Relaxed structures from a DFT study of Ru on In's site in InAl7N8 (Cm)

They can include metastable forms and reference structures, such as a clean host or a free molecule. Learned potentials proposed many of the starting structures, and made any amorphous part.

A periodic cell (Al56In7N64Ru, charge +3, atomic moments summing to 1.7 μB), relaxed in r2SCAN:
128
Lattice="-10.1702 -6.3149 -0.003 10.1702 -6.3149 0.003 0.0301 -6.3149 10.9582" pbc="T T T"
In -5.081 -9.456 0.001
N -2.946 -9.486 0.016
N 1.924 -9.47 0.022
N -8.329 -6.314 0.013
Al -5.098 -6.315 0.031
N -3.157 -6.315 0.029
In 0.013 -6.315 0.001
N 2.126 -6.315 0.008
Al 5.02 -6.315 0.034
N 7.008 -6.315 0.03
Ru 10.11 -6.315 0.006
In -5.08 -3.174 0
N 1.923 -3.16 0.022
N -2.946 -3.144 0.017
N -0.6 -11.095 0.924
N -0.601 -1.534 0.924
Al -2.627 -11.064 0.956
Al 2.517 -10.994 0.992
Al -7.654 -7.951 0.989
N -0.653 -8.035 1.011
Al -2.535 -7.894 0.962
Al 2.557 -7.881 0.967
Al 7.544 -7.88 0.959
N -5.799 -7.759 0.997
N 4.438 -7.79 1.016
N -5.799 -4.871 0.996
N 4.437 -4.839 1.016
Al -2.534 -4.736 0.962
Al 2.557 -4.749 0.968
N -0.652 -4.596 1.01
Al 0.017 -14.203 2.822
N -3.167 -11.073 2.757
Al 0.017 -11.056 2.822
Al 5.062 -11.073 2.755
N 1.897 -11.034 2.771
N -8.274 -7.911 2.768
Al -5.109 -7.871 2.753
N -3.191 -7.877 2.752
Al 0 -7.909 2.756
N 1.909 -7.912 2.764
Al 5.068 -7.876 2.767
N 7.003 -7.871 2.76
N -3.191 -4.753 2.751
Al 5.068 -4.754 2.767
Al 0 -4.721 2.756
N 1.909 -4.718 2.764
N -0.717 -9.488 3.487
N -5.799 -6.315 3.52
N 4.378 -6.315 3.526
N -0.717 -3.142 3.487
Al -2.614 -9.466 3.649
Al -2.505 -6.315 3.649
Al -2.506 -12.629 3.67
N -0.581 -12.63 3.667
Al 2.5 -12.63 3.672
Al -7.574 -9.487 3.665
N -5.658 -9.47 3.66
Al 2.596 -9.458 3.667
N 4.513 -9.474 3.663
Al 7.556 -9.478 3.653
N -0.577 -6.315 3.663
Al 2.49 -6.315 3.658
In -5.069 -12.63 5.481
N -2.957 -12.63 5.488
Al -0.01 -12.63 5.535
N 1.936 -12.63 5.506
N -8.056 -9.472 5.483
Al -5.092 -9.471 5.515
N -3.136 -9.47 5.503
In 0.003 -9.465 5.472
N 2.114 -9.473 5.486
Al 5.078 -9.474 5.518
N 7.034 -9.475 5.506
In -5.066 -6.315 5.475
N -2.953 -6.315 5.481
Al -0.004 -6.315 5.516
N 1.939 -6.315 5.509
In 0.003 -3.165 5.472
Al -2.531 -14.206 6.436
Al 2.563 -14.21 6.433
Al -2.531 -11.053 6.436
Al 2.563 -11.05 6.433
Al 7.638 -11.056 6.432
Al -7.602 -11.047 6.415
Al -2.532 -7.888 6.429
Al 2.568 -7.898 6.417
N -0.65 -14.103 6.491
N -0.65 -11.156 6.491
N -5.732 -10.937 6.495
N 4.442 -10.937 6.495
N -5.729 -8.007 6.492
N 4.438 -8.008 6.498
N -0.648 -7.763 6.527
N -0.648 -4.867 6.528
Al 0.047 -17.311 8.226
N -3.172 -14.223 8.25
Al 0.014 -14.175 8.225
N 1.925 -14.191 8.245
N -8.244 -11.061 8.244
Al 0.014 -11.085 8.224
N 1.925 -11.069 8.245
Al -5.085 -11.032 8.235
N -3.172 -11.037 8.25
Al 5.09 -11.032 8.231
Al -5.08 -7.912 8.228
Al 0.046 -7.949 8.225
N 1.926 -7.885 8.247
Al 5.085 -7.913 8.238
N 7.027 -11.039 8.254
N -3.143 -7.905 8.251
N -0.691 -12.63 9.009
N -5.765 -9.469 9.007
N 4.405 -9.475 9.011
Al -2.485 -15.776 9.129
N -0.56 -15.78 9.142
Al 2.527 -15.771 9.125
Al -7.583 -12.63 9.065
Al -2.579 -12.63 9.131
Al 2.613 -12.63 9.128
N 4.542 -12.63 9.143
Al 7.494 -12.629 9.147
Al -2.485 -9.483 9.129
N -0.56 -9.479 9.141
Al 2.527 -9.489 9.125
N -5.69 -12.63 9.167
N -0.618 -6.314 9.187
Al 0.042 -15.741 10.938
Al 0.041 -9.519 10.938

A periodic cell (Al56In7N64Ru, charge -2, atomic moments summing to 2.4 μB), relaxed in r2SCAN:
128
Lattice="-10.1702 -6.3149 -0.003 10.1702 -6.3149 0.003 0.0301 -6.3149 10.9582" pbc="T T T"
Al -0.029 -9.56 0.036
N -2.977 -9.481 0.003
N 1.933 -9.462 0.027
In 5.088 -9.464 0.001
N -7.777 -6.315 0.001
Al -5.188 -6.315 0.039
N -3.181 -6.315 0.031
In -0.014 -6.316 0.006
N 2.106 -6.315 0.008
Al 5.044 -6.315 0.043
N 6.961 -6.315 0.028
N 1.933 -3.168 0.026
In 5.088 -3.166 0.001
N -2.977 -3.149 0.004
Al -0.03 -3.071 0.036
Al -2.512 -11.08 0.937
Al 2.528 -11.065 0.947
Al -7.643 -7.88 0.944
Al -2.538 -7.903 0.948
Al 7.658 -7.865 0.941
Al -2.539 -4.728 0.948
N -0.688 -10.964 1.022
N -0.657 -8.027 1.004
Al 2.531 -7.897 0.955
N -5.726 -7.811 1.04
N 4.406 -7.778 1.02
N 4.406 -4.851 1.02
N -5.726 -4.819 1.039
Al 2.531 -4.733 0.955
N -0.657 -4.604 1.004
N -0.689 -1.666 1.022
Al -0.007 -11.071 2.709
Al -0.017 -7.927 2.748
Al 10.164 -7.875 2.712
Al -0.016 -4.704 2.749
N -3.186 -11.075 2.766
Al 5.088 -11.061 2.766
N 1.917 -11.032 2.775
N -8.253 -7.913 2.772
Al -5.082 -7.883 2.764
N -3.165 -7.879 2.771
N 1.903 -7.911 2.768
Al 5.076 -7.873 2.754
N 6.985 -7.87 2.769
N -3.165 -4.751 2.771
Al 5.077 -4.756 2.754
N 1.903 -4.718 2.768
N -0.697 -9.49 3.524
N -5.779 -6.315 3.528
N 4.368 -6.314 3.525
N -0.697 -3.14 3.524
Al 2.496 -12.63 3.645
Al -7.577 -9.467 3.648
Al -2.581 -9.483 3.647
Al 7.589 -9.461 3.65
Al -2.487 -12.63 3.653
N -0.572 -12.63 3.686
N -5.653 -9.479 3.673
Al 2.593 -9.477 3.651
N 4.517 -9.465 3.675
Al -2.481 -6.315 3.656
N -0.564 -6.315 3.668
Al 2.478 -6.315 3.656
In -5.061 -12.63 5.473
N -2.95 -12.63 5.492
Al -0.004 -12.63 5.516
N 1.951 -12.629 5.506
N -8.032 -9.468 5.48
Al -5.083 -9.468 5.515
N -3.131 -9.469 5.508
In 0.023 -9.468 5.48
N 2.138 -9.477 5.483
Al 5.087 -9.476 5.518
N 7.039 -9.475 5.511
In -5.05 -6.315 5.48
N -2.939 -6.315 5.493
Al -0.007 -6.315 5.536
N 1.949 -6.315 5.51
In 0.022 -3.162 5.481
Al -2.516 -14.209 6.44
Al 2.56 -14.209 6.438
Al -2.516 -11.05 6.44
Al -7.605 -11.043 6.432
Al 2.561 -11.05 6.438
Al 2.565 -7.901 6.435
N -0.639 -14.094 6.496
N -0.639 -11.165 6.497
Al 7.668 -11.055 6.458
N -5.722 -10.933 6.484
N 4.44 -10.941 6.495
N -5.731 -8.003 6.493
N 4.448 -8.011 6.488
Al -2.502 -7.888 6.455
N -0.626 -7.785 6.517
N -0.626 -4.845 6.518
N -3.163 -14.227 8.24
Al -0.001 -14.195 8.245
N 1.919 -14.192 8.244
Al 5.087 -14.226 8.242
N -8.238 -11.062 8.22
Al -0.001 -11.064 8.244
N 1.919 -11.067 8.244
Al -5.08 -11.033 8.233
N -3.163 -11.032 8.24
Al 5.087 -11.033 8.241
N 6.99 -11.03 8.248
N -3.18 -7.914 8.245
N 1.932 -7.882 8.223
Al 5.09 -7.912 8.236
Al 10.177 -11.105 8.317
Al 0.007 -7.84 8.313
N -0.702 -12.63 9.003
N -5.785 -9.471 9
N 4.385 -9.474 9.002
N -0.751 -6.316 8.995
Al -2.478 -15.792 9.136
N -0.567 -15.777 9.14
Al 2.495 -15.798 9.137
Al -7.589 -12.629 9.139
N -5.623 -12.63 9.105
Al -2.597 -12.63 9.144
Al 2.591 -12.629 9.136
N 4.507 -12.629 9.144
Al -2.479 -9.467 9.137
N -0.567 -9.483 9.14
Al 2.494 -9.461 9.137
Al 7.597 -12.63 9.16
Ru -9.852 -12.631 10.908

A periodic cell (Al56In7N64Ru, atomic moments summing to 0.8 μB), relaxed in r2SCAN:
128
Lattice="-10.1702 -6.3149 -0.003 10.1702 -6.3149 0.003 0.0301 -6.3149 10.9582" pbc="T T T"
In -5.084 -9.457 0.011
N -2.962 -9.482 0.018
Al -0.011 -9.503 0.039
N 1.927 -9.468 0.03
N -8.229 -6.314 0.001
Al -5.12 -6.315 0.036
N -3.163 -6.315 0.034
In 0.006 -6.315 0.012
N 2.117 -6.315 0.013
Al 5.078 -6.314 0.036
N 7.06 -6.314 0.018
In -5.085 -3.173 0.011
N 1.927 -3.161 0.029
N -2.962 -3.148 0.018
Al -0.012 -3.125 0.035
Al -7.695 -7.872 0.949
Al -2.517 -11.058 0.969
Al 2.475 -11.072 0.954
N -0.623 -11.004 1.034
N -0.657 -8.026 1.012
Al -2.533 -7.898 0.958
Al 2.554 -7.892 0.958
Al 7.651 -7.885 0.97
N -5.794 -7.764 1.008
N 4.438 -7.778 1.014
N -5.794 -4.865 1.007
N 4.438 -4.851 1.015
Al -2.533 -4.731 0.957
Al 2.554 -4.737 0.957
N -0.657 -4.602 1.01
N -0.625 -1.621 1.027
Al -5.113 -7.872 2.749
Al 0.004 -14.196 2.771
N -3.177 -11.073 2.768
Al 0.005 -11.06 2.775
Al 5.057 -11.073 2.751
N 1.909 -11.034 2.783
N -8.262 -7.91 2.779
N -3.19 -7.877 2.758
Al -0.007 -7.919 2.755
N 1.91 -7.912 2.765
Al 5.079 -7.874 2.76
N 6.994 -7.87 2.77
N -3.19 -4.753 2.757
Al 5.078 -4.755 2.761
Al -0.006 -4.71 2.752
N 1.91 -4.717 2.765
N -0.711 -9.482 3.515
N -5.795 -6.315 3.532
N 4.377 -6.315 3.527
N -0.711 -3.145 3.511
Al -2.497 -6.315 3.648
Al -2.489 -12.629 3.666
N -0.573 -12.629 3.699
Al 2.489 -12.63 3.664
Al -7.577 -9.47 3.654
N -5.656 -9.472 3.662
Al -2.601 -9.473 3.652
Al 2.594 -9.473 3.657
N 4.515 -9.472 3.664
Al 7.569 -9.471 3.653
N -0.573 -6.314 3.655
Al 2.488 -6.315 3.653
In -5.066 -12.63 5.479
N -2.956 -12.63 5.494
Al -0.009 -12.631 5.538
N 1.944 -12.63 5.518
In -10.151 -9.463 5.466
N -8.038 -9.47 5.485
Al -5.094 -9.473 5.516
N -3.143 -9.474 5.505
In 0.02 -9.484 5.471
N 2.133 -9.475 5.488
Al 5.077 -9.472 5.518
N 7.029 -9.471 5.508
In -5.06 -6.316 5.482
N -2.949 -6.315 5.483
Al -0.009 -6.316 5.513
N 1.943 -6.315 5.504
Al -2.528 -14.208 6.443
Al 2.565 -14.21 6.443
Al -2.529 -11.052 6.444
Al 7.653 -11.05 6.433
Al -7.605 -11.049 6.43
Al 2.566 -11.05 6.442
Al -2.517 -7.895 6.43
Al 2.566 -7.896 6.432
N -0.648 -14.099 6.509
N -0.649 -11.163 6.509
N -5.728 -10.937 6.496
N 4.445 -10.937 6.5
N -5.727 -8.008 6.497
N 4.443 -8.007 6.499
N -0.64 -7.789 6.484
N -0.64 -4.842 6.485
Al 0.009 -14.191 8.249
Al -10.144 -11.055 8.22
N -8.242 -11.059 8.232
Al 0.009 -11.071 8.248
Al -5.094 -11.038 8.244
Al 5.098 -11.03 8.241
N 7.014 -11.032 8.243
Al -5.074 -7.914 8.238
N -3.157 -7.914 8.24
Al 0.028 -7.893 8.223
N 1.929 -7.887 8.234
Al 5.076 -7.907 8.247
N -3.172 -14.225 8.254
N 1.926 -14.191 8.251
N 1.926 -11.07 8.251
N -3.172 -11.036 8.254
N -0.695 -12.631 9.016
N -5.775 -9.469 9.011
N 4.396 -9.476 9.014
N -0.67 -6.319 8.951
Al -2.477 -15.789 9.14
N -0.557 -15.792 9.148
Al 2.507 -15.787 9.138
Al -7.627 -12.631 9.148
Al -2.584 -12.631 9.14
Al 2.613 -12.63 9.141
N 4.539 -12.63 9.148
Al 7.599 -12.631 9.112
Al -2.478 -9.472 9.139
N -0.558 -9.47 9.145
Al 2.508 -9.473 9.138
N -5.683 -12.63 9.159
Ru 10.054 -12.628 10.874

A periodic cell (Al56In7N64Ru, charge +2, atomic moments summing to 0.9 μB), relaxed in r2SCAN:
128
Lattice="-10.1702 -6.3149 -0.003 10.1702 -6.3149 0.003 0.0301 -6.3149 10.9582" pbc="T T T"
In -5.084 -9.456 0.003
N -2.956 -9.482 0.012
Al 0.002 -9.454 0.001
N 1.922 -9.468 0.022
N -8.298 -6.314 0.008
Al -5.104 -6.315 0.032
N -3.158 -6.315 0.028
In 0.01 -6.316 0.002
N 2.123 -6.315 0.007
Al 5.038 -6.315 0.033
N 7.026 -6.316 0.023
In -5.083 -3.174 0.002
Al 0.001 -3.178 0
N 1.921 -3.162 0.022
N -2.955 -3.148 0.013
Al -2.588 -11.059 0.955
N -0.62 -11.077 0.96
Al 2.5 -11.027 0.966
N -0.655 -8.033 1.01
Al -7.67 -7.918 0.962
Al -2.536 -7.897 0.958
Al 2.556 -7.886 0.962
Al 7.58 -7.886 0.959
N -5.798 -7.761 0.998
N 4.437 -7.786 1.013
N -5.798 -4.869 0.997
N 4.437 -4.844 1.013
Al -2.536 -4.734 0.958
Al 2.555 -4.744 0.962
N -0.655 -4.598 1.01
N -0.619 -1.555 0.963
Al 5.06 -11.072 2.75
Al -5.11 -7.872 2.747
Al 0.021 -14.203 2.8
N -3.169 -11.073 2.756
Al 0.02 -11.055 2.796
N 1.907 -11.034 2.77
N -8.264 -7.91 2.767
N -3.19 -7.877 2.751
Al -0.001 -7.912 2.754
N 1.91 -7.912 2.762
Al 5.073 -7.875 2.762
N 7.002 -7.872 2.76
N -3.19 -4.753 2.752
Al 5.074 -4.754 2.761
Al 0 -4.718 2.754
N 1.91 -4.718 2.762
N -0.713 -9.487 3.491
N -5.795 -6.315 3.521
N 4.379 -6.315 3.523
N -0.714 -3.143 3.492
Al -2.609 -9.469 3.647
Al -2.504 -6.315 3.647
Al -2.497 -12.629 3.663
N -0.573 -12.629 3.669
Al 2.499 -12.629 3.665
Al -7.572 -9.48 3.657
N -5.655 -9.471 3.659
Al 2.597 -9.464 3.66
N 4.515 -9.473 3.662
Al 7.561 -9.476 3.651
N -0.576 -6.315 3.659
Al 2.491 -6.315 3.654
In -5.066 -12.63 5.477
N -2.954 -12.63 5.486
Al -0.007 -12.629 5.53
N 1.941 -12.63 5.506
N -8.049 -9.472 5.481
Al -5.091 -9.471 5.513
N -3.135 -9.47 5.502
In 0.01 -9.469 5.468
N 2.121 -9.472 5.484
Al 5.079 -9.473 5.516
N 7.035 -9.474 5.506
In -5.064 -6.315 5.474
N -2.95 -6.315 5.48
Al -0.002 -6.314 5.514
N 1.943 -6.315 5.505
In 0.01 -3.161 5.468
Al -2.527 -14.206 6.435
Al 2.565 -14.21 6.433
Al -2.528 -11.053 6.435
Al 7.644 -11.055 6.431
Al -7.602 -11.048 6.419
Al 2.565 -11.049 6.433
Al -2.526 -7.889 6.427
Al 2.568 -7.897 6.422
N -0.646 -14.101 6.493
N -0.647 -11.157 6.493
N -5.729 -10.937 6.493
N 4.445 -10.937 6.495
N -5.725 -8.007 6.492
N 4.441 -8.007 6.496
N -0.643 -7.768 6.517
N -0.643 -4.861 6.518
Al 0.044 -17.322 8.227
N -3.172 -14.223 8.247
Al 0.014 -14.179 8.229
N 1.926 -14.19 8.244
N -8.241 -11.06 8.24
Al 0.013 -11.08 8.229
N 1.926 -11.07 8.244
Al -5.089 -11.034 8.236
N -3.172 -11.037 8.247
Al 5.094 -11.032 8.233
Al -5.076 -7.912 8.23
N -3.143 -7.906 8.247
Al 0.042 -7.936 8.226
N 1.928 -7.885 8.242
Al 5.081 -7.911 8.239
N 7.027 -11.039 8.25
N -0.692 -12.629 9.008
N -5.768 -9.468 9.006
N 4.402 -9.476 9.009
Al -2.484 -15.778 9.131
N -0.559 -15.781 9.145
Al 2.521 -15.774 9.128
Al -7.597 -12.631 9.101
Al -2.58 -12.63 9.131
Al 2.613 -12.63 9.13
N 4.542 -12.63 9.143
Al 7.529 -12.63 9.137
Al -2.484 -9.482 9.131
N -0.559 -9.477 9.145
Al 2.521 -9.485 9.128
N -0.616 -6.312 9.126
N -5.688 -12.63 9.164
Ru 10.095 -12.635 10.933

A periodic cell (Al28In3N32Ru, charge +3, net moment 2 μB), relaxed in HSE06:
64
Lattice="-5.0701 6.3149 5.4776 5.0701 6.3149 -5.4776 -5.1002 6.3149 -5.4806" pbc="T T T"
Al 0.006 11.068 -8.143
N -0.717 9.505 -7.464
Al -2.603 9.491 -7.321
Al -2.524 12.63 -7.3
N -0.594 12.63 -7.279
Al -2.603 15.769 -7.32
N -3.256 6.315 -5.465
Al -0.067 6.315 -5.457
N 1.891 6.315 -5.452
Ru 5.044 6.315 -5.468
N 2.112 9.449 -5.461
Al -5.07 9.52 -5.507
N -3.156 9.488 -5.462
In -0.016 9.483 -5.486
In -5.09 12.63 -5.476
N -2.984 12.63 -5.475
Al -5.07 15.74 -5.507
N -3.156 15.772 -5.462
N -5.674 7.832 -4.579
N -5.674 17.427 -4.579
N -0.719 7.779 -4.498
Al 2.459 7.874 -4.534
Al -2.577 7.959 -4.492
N -5.74 10.906 -4.472
Al -2.541 11.075 -4.516
Al -2.541 14.184 -4.516
N -5.74 14.354 -4.472
N -0.657 11.172 -4.423
N -3.183 4.714 -2.706
Al -0.029 4.773 -2.744
N 1.907 4.759 -2.737
Al -5.064 7.877 -2.665
N -3.183 7.916 -2.706
Al -0.029 7.856 -2.744
N 1.907 7.87 -2.737
Al -5.102 11.022 -2.726
N -3.17 11.049 -2.701
Al 0.032 10.996 -2.722
Al -5.102 14.237 -2.726
N -3.17 14.21 -2.701
N -0.707 6.315 -1.953
N -5.787 9.44 -1.986
Al -7.607 12.63 -1.9
Al -2.499 3.147 -1.816
N -0.576 3.171 -1.824
Al -2.586 6.315 -1.815
Al -2.498 9.483 -1.816
N -0.576 9.458 -1.823
N -5.706 12.63 -1.816
Al -2.687 12.63 -1.803
N -0.624 12.63 -1.733
N -3.133 6.315 0.033
In -5.086 9.462 -0.008
N -2.958 9.495 0.017
Al -5.082 6.315 0.066
Al -2.522 4.725 0.944
Al -2.522 7.904 0.944
Al -2.611 11.071 0.944
Al -7.647 10.986 0.985
N -5.789 11.165 0.98
N -5.727 7.772 1.054
N -3.157 4.742 2.765
Al -5.038 7.949 2.755
N -3.157 7.887 2.765

A periodic cell (Al28In3N32Ru, charge +2, net moment 1 μB), relaxed in HSE06:
64
Lattice="-5.0701 6.3149 5.4776 5.0701 6.3149 -5.4776 -5.1002 6.3149 -5.4806" pbc="T T T"
Al -0.011 11.06 -8.167
N -0.727 9.499 -7.46
Al -2.615 9.486 -7.318
Al -2.531 12.63 -7.303
N -0.602 12.63 -7.288
Al -2.615 15.775 -7.319
N -3.225 6.315 -5.461
Al -0.061 6.315 -5.456
Al -5.079 9.509 -5.499
N -3.157 9.486 -5.461
In -0.023 9.482 -5.483
N 2.103 9.455 -5.462
In -5.097 12.63 -5.481
N -2.989 12.63 -5.476
Al -5.079 15.751 -5.499
N -3.158 15.774 -5.461
N 1.904 6.315 -5.448
Ru 5.004 6.315 -5.441
Al -0.025 12.63 -5.419
N -5.684 7.887 -4.574
N -5.683 17.373 -4.574
N -0.719 7.779 -4.497
Al -2.592 7.923 -4.507
Al 2.484 7.882 -4.531
N -5.748 10.914 -4.474
Al -2.549 11.068 -4.517
Al -2.548 14.192 -4.516
N -5.748 14.346 -4.474
N -0.665 11.173 -4.428
N -3.193 4.714 -2.706
Al -0.037 4.767 -2.746
N 1.898 4.758 -2.735
Al -5.082 7.885 -2.689
N -3.193 7.916 -2.706
Al -0.037 7.863 -2.746
N 1.898 7.872 -2.735
Al -5.111 11.03 -2.724
N -3.183 11.047 -2.704
Al 0.013 11.034 -2.708
Al -5.111 14.231 -2.724
N -3.183 14.213 -2.703
N -0.716 6.315 -1.957
N -5.797 9.447 -1.983
Al -7.633 12.63 -1.851
Al -2.506 3.15 -1.821
N -0.582 3.168 -1.828
Al -2.6 6.315 -1.819
Al -2.506 9.481 -1.821
N -0.582 9.462 -1.828
N -5.713 12.63 -1.812
Al -2.651 12.63 -1.808
N -0.669 12.63 -1.771
N -3.145 6.315 0.031
In -5.093 9.463 -0.006
N -2.967 9.49 0.016
Al -2.587 11.064 0.947
Al -2.531 4.729 0.951
N -5.735 7.773 1.049
Al -2.531 7.901 0.951
Al -7.662 11.022 0.971
N -5.79 11.166 0.981
N -3.167 4.746 2.766
Al -5.057 7.912 2.77
N -3.166 7.885 2.766

A periodic cell (Al28In3N32Ru, charge +1), relaxed in HSE06:
64
Lattice="-5.0701 6.3149 5.4776 5.0701 6.3149 -5.4776 -5.1002 6.3149 -5.4806" pbc="T T T"
Al -0.024 11.053 -8.19
N -0.739 9.492 -7.452
Al -2.629 9.484 -7.312
Al -2.536 12.63 -7.303
N -0.608 12.63 -7.291
Al -2.629 15.777 -7.312
N -3.186 6.315 -5.461
Al -5.105 9.483 -5.468
N -3.173 9.48 -5.457
In -0.028 9.477 -5.482
N 2.091 9.465 -5.464
N -2.998 12.63 -5.472
Al -5.105 15.778 -5.468
N -3.174 15.78 -5.457
Al -0.049 6.315 -5.442
N 1.925 6.315 -5.449
Al -0.042 12.63 -5.428
N -0.716 7.779 -4.485
N -5.711 7.902 -4.533
Al -2.603 7.896 -4.524
Al 2.514 7.892 -4.527
N -5.762 10.921 -4.467
Al -2.563 11.059 -4.518
Al -2.563 14.201 -4.518
N -5.762 14.339 -4.467
N -5.711 17.358 -4.533
N -0.68 11.168 -4.441
N -3.197 4.719 -2.707
Al -0.042 4.761 -2.737
N 1.888 4.758 -2.729
Al -5.094 7.892 -2.712
N -3.196 7.912 -2.707
Al -0.042 7.869 -2.737
N 1.888 7.873 -2.729
Al -5.122 11.033 -2.718
N -3.195 11.043 -2.703
Al -0.008 11.045 -2.712
Al -5.122 14.228 -2.719
N -3.195 14.217 -2.703
N -0.724 6.315 -1.953
N -5.81 9.453 -1.974
Al -2.515 3.157 -1.821
N -0.591 3.162 -1.817
Al -2.61 6.315 -1.818
Al -2.515 9.474 -1.821
N -0.591 9.468 -1.817
Al -7.641 12.63 -1.821
N -5.71 12.63 -1.8
Al -2.632 12.63 -1.818
N -0.674 12.63 -1.829
N -3.16 6.315 0.033
In -0.006 6.315 0.004
In -5.098 9.468 -0.004
N -2.979 9.481 0.014
Ru -0.093 12.63 -0.003
Al -2.544 4.733 0.958
N -5.75 7.777 1.036
Al -2.544 7.898 0.958
Al -7.673 11.05 0.954
Al -2.556 11.053 0.95
N -5.786 11.166 0.992
N -3.179 4.748 2.771
Al -5.077 7.901 2.765
N -3.179 7.883 2.771

A periodic cell (Al28In3N32Ru, net moment 1 μB), relaxed in HSE06:
64
Lattice="-5.0701 6.3149 5.4776 5.0701 6.3149 -5.4776 -5.1002 6.3149 -5.4806" pbc="T T T"
Al -0.005 11.057 -8.191
N -0.717 9.485 -7.442
Al -2.607 9.478 -7.309
Al -2.509 12.63 -7.3
N -0.587 12.63 -7.276
Al -2.607 15.781 -7.309
N 1.975 6.315 -5.461
N -3.157 9.47 -5.458
In 0.006 9.456 -5.486
N 2.123 9.458 -5.466
In -5.077 12.63 -5.476
N -2.971 12.63 -5.468
N -3.156 15.789 -5.458
Al -0.017 6.315 -5.445
Al -5.095 9.445 -5.447
Al -0.022 12.63 -5.432
Al -5.095 15.815 -5.447
N -0.692 7.771 -4.479
N -5.695 7.923 -4.466
Al -2.594 7.871 -4.534
Al 2.573 7.889 -4.516
N -5.738 10.924 -4.474
Al -2.537 11.047 -4.528
N -0.655 11.147 -4.475
Al -2.537 14.213 -4.528
N -5.737 14.336 -4.474
N -5.695 17.337 -4.466
N -3.168 4.72 -2.701
Al -0.02 4.757 -2.732
N 1.905 4.758 -2.721
Al -5.075 7.887 -2.713
N -3.168 7.91 -2.701
Al -0.02 7.873 -2.732
N 1.905 7.872 -2.72
Al -5.101 11.028 -2.725
N -3.177 11.035 -2.715
Al 0.014 11.054 -2.737
Al -5.102 14.231 -2.725
N -3.177 14.224 -2.715
N -5.787 9.46 -1.965
N -0.673 12.629 -1.989
N -0.699 6.315 -1.949
Al -2.586 12.63 -1.852
Al -2.487 3.155 -1.825
N -0.566 3.154 -1.818
Al -2.586 6.315 -1.819
Al -2.487 9.475 -1.825
N -0.566 9.476 -1.818
Al -7.624 12.63 -1.814
N -5.678 12.63 -1.808
Ru -0.112 12.63 -0.08
N -3.135 6.315 0.033
In -5.064 9.489 -0.008
N -2.947 9.487 0.011
N -8.212 12.63 -0.004
Al -7.664 11.073 0.944
Al -2.517 4.729 0.952
N -5.725 7.797 1.003
Al -2.517 7.901 0.953
Al -2.497 11.055 0.962
N -5.762 11.173 0.999
Al -5.057 7.891 2.741
N -3.151 4.745 2.758
N -3.152 7.885 2.758

A periodic cell (Al28In3N32Ru, charge -1, net moment 4 μB), relaxed in HSE06:
64
Lattice="-5.0701 6.3149 5.4776 5.0701 6.3149 -5.4776 -5.1002 6.3149 -5.4806" pbc="T T T"
Al -0.043 11.058 -8.232
N -0.733 9.482 -7.438
Al -2.621 9.476 -7.305
Al -2.514 12.63 -7.299
N -0.596 12.63 -7.275
Al -2.621 15.783 -7.305
In 0.002 9.473 -5.488
N 2.107 9.461 -5.467
In -5.088 12.63 -5.483
N -2.981 12.63 -5.464
N -2.893 6.315 -5.439
Al -0.08 6.315 -5.437
N 1.868 6.315 -5.449
Al -5.12 9.418 -5.443
N -3.159 9.478 -5.448
Al -0.034 12.63 -5.427
Al -5.12 15.841 -5.443
N -3.159 15.781 -5.448
N -0.67 7.803 -4.459
Al -2.557 7.895 -4.512
Al 2.565 7.864 -4.533
N -5.75 7.966 -4.479
N -5.747 10.932 -4.484
Al -2.543 11.052 -4.515
N -0.66 11.153 -4.46
Al -2.543 14.207 -4.515
N -5.747 14.328 -4.484
N -5.749 17.293 -4.479
Al -5.113 7.887 -2.754
N -3.189 4.716 -2.701
Al -0.016 4.751 -2.722
N 1.9 4.759 -2.709
N -3.189 7.914 -2.701
Al -0.016 7.878 -2.722
N 1.899 7.871 -2.709
Al -5.116 11.024 -2.733
N -3.203 11.026 -2.714
Al -0.025 11.08 -2.694
Al -5.116 14.235 -2.733
N -3.203 14.234 -2.714
N -0.716 6.315 -1.955
N -5.803 9.462 -1.96
N -0.79 12.63 -1.985
Al -2.504 3.156 -1.821
N -0.585 3.163 -1.819
Al -2.61 6.315 -1.826
Al -2.505 9.474 -1.821
N -0.585 9.467 -1.819
Al -7.612 12.63 -1.809
N -5.676 12.63 -1.835
Al -2.642 12.63 -1.812
Ru -10.024 12.63 -0.159
N -3.146 6.315 0.032
In -5.068 9.471 -0.01
N -2.963 9.483 0.01
Al -2.505 11.08 0.945
Al -2.526 4.725 0.954
N -5.73 7.792 1.018
Al -2.526 7.905 0.954
Al -7.627 11.05 0.966
N -5.74 11.141 1.019
N -3.17 4.75 2.761
Al -5.096 7.864 2.784
N -3.17 7.88 2.761
